Relaxed crystal structures

Zr36Ga12CO12 (Pmm2), no spin, relaxed in r2SCAN:
{"group": "Pmm2", "cell": {"a": 8.832, "b": 10.358, "c": 11.203}, "sites": [["Zr", "1a", 0, 0, 0.0546], ["Zr", "2g", 0, 0.3324, 0.0583], ["Zr", "2g", 0, 0.161, 0.5452], ["Zr", "1b", 0, 0.5, 0.5571], ["Zr", "1c", 0.5, 0, 0.9534], ["Zr", "2h", 0.5, 0.3342, 0.9534], ["Zr", "2h", 0.5, 0.1735, 0.4492], ["Zr", "1d", 0.5, 0.5, 0.4511], ["Zr", "2e", 0.2284, 0, 0.3723], ["Zr", "4i", 0.202, 0.3351, 0.3713], ["Zr", "4i", 0.2006, 0.1662, 0.8718], ["Zr", "2f", 0.1969, 0.5, 0.8702], ["Zr", "2e", 0.306, 0, 0.6414], ["Zr", "4i", 0.3006, 0.3337, 0.6367], ["Zr", "4i", 0.297, 0.1673, 0.1365], ["Zr", "2f", 0.2962, 0.5, 0.1361], ["Ga", "1a", 0, 0, 0.7471], ["Ga", "2g", 0, 0.3298, 0.7472], ["Ga", "2g", 0, 0.1622, 0.2582], ["Ga", "1b", 0, 0.5, 0.2522], ["Ga", "1c", 0.5, 0, 0.2466], ["Ga", "2h", 0.5, 0.3371, 0.254], ["Ga", "2h", 0.5, 0.1694, 0.7605], ["Ga", "1d", 0.5, 0.5, 0.7592], ["O", "2e", 0.249, 0, 0.0042], ["O", "4i", 0.2492, 0.3345, 0.0035], ["O", "4i", 0.2551, 0.1661, 0.5056], ["O", "2f", 0.2504, 0.5, 0.5042], ["C", "1a", 0, 0, 0.4145]]}

Zr36F (P-6m2), no spin, relaxed in r2SCAN:
{"group": "P-6m2", "cell": {"a": 9.828, "c": 10.234}, "sites": [["Zr", "2g", 0, 0, 0.2458], ["Zr", "2h", "1/3", "2/3", 0.238], ["Zr", "2i", "2/3", "1/3", 0.2424], ["Zr", "3j", 0.1276, 0.8724, 0], ["Zr", "3j", 0.4528, 0.5472, 0], ["Zr", "3j", 0.7829, 0.2171, 0], ["Zr", "3k", 0.1056, 0.8944, 0.5], ["Zr", "3k", 0.4393, 0.5607, 0.5], ["Zr", "3k", 0.7733, 0.2267, 0.5], ["Zr", "12o", 0.3337, 0.0002, 0.2549], ["F", "1a", 0, 0, 0]]}

Zr36Ga12O12N (Pm), no spin, relaxed in r2SCAN:
{"group": "Pm", "cell": {"a": 8.757, "b": 10.388, "c": 11.268, "beta": 89.75}, "sites": [["Zr", "1a", 0.258, 0, 0.05], ["Zr", "2c", 0.2631, 0.3322, 0.0502], ["Zr", "1a", 0.7642, 0, 0.9415], ["Zr", "2c", 0.7636, 0.333, 0.9434], ["Zr", "1a", 0.0639, 0, 0.3696], ["Zr", "2c", 0.065, 0.3347, 0.3658], ["Zr", "1a", 0.4635, 0, 0.3678], ["Zr", "2c", 0.4706, 0.3377, 0.3682], ["Zr", "1a", 0.5647, 0, 0.6296], ["Zr", "2c", 0.5653, 0.3331, 0.6308], ["Zr", "1a", 0.9653, 0, 0.6291], ["Zr", "2c", 0.9646, 0.334, 0.6288], ["Zr", "1b", 0.2651, 0.5, 0.5522], ["Zr", "2c", 0.2652, 0.1674, 0.5506], ["Zr", "1b", 0.7667, 0.5, 0.4441], ["Zr", "2c", 0.7662, 0.1664, 0.4444], ["Zr", "1b", 0.0646, 0.5, 0.8652], ["Zr", "2c", 0.0632, 0.1652, 0.8643], ["Zr", "1b", 0.4637, 0.5, 0.865], ["Zr", "2c", 0.4645, 0.1672, 0.865], ["Zr", "1b", 0.5668, 0.5, 0.1294], ["Zr", "2c", 0.5617, 0.1661, 0.1291], ["Zr", "1b", 0.9632, 0.5, 0.129], ["Zr", "2c", 0.9655, 0.1621, 0.1281], ["Ga", "1a", 0.266, 0, 0.7426], ["Ga", "2c", 0.2651, 0.3339, 0.7435], ["Ga", "1a", 0.7506, 0, 0.2548], ["Ga", "2c", 0.7653, 0.3318, 0.2505], ["Ga", "1b", 0.2653, 0.5, 0.243], ["Ga", "2c", 0.2755, 0.1814, 0.2492], ["Ga", "1b", 0.7647, 0.5, 0.7512], ["Ga", "2c", 0.7647, 0.1667, 0.7501], ["N", "1a", 0.0073, 0, 0.9817], ["O", "2c", 0.0131, 0.3324, -0.0023], ["O", "1a", 0.5101, 0, -0.0018], ["O", "2c", 0.5131, 0.334, -0.0025], ["O", "1b", 0.0162, 0.5, 0.498], ["O", "2c", 0.0158, 0.1674, 0.4981], ["O", "1b", 0.5171, 0.5, 0.5005], ["O", "2c", 0.517, 0.1677, 0.4985], ["O", "1a", 0.0893, 0, 0.1895]]}

Zr3GaO (Cmcm), relaxed in LDA:
{"group": "Cmcm", "cell": {"a": 3.442, "b": 10.912, "c": 8.584}, "sites": [["Zr", "4c", 0, 0.0544, 0.25], ["Zr", "8f", 0, 0.3696, 0.0482], ["Ga", "4c", 0, 0.749, 0.25], ["O", "4a", 0, 0, 0]]}
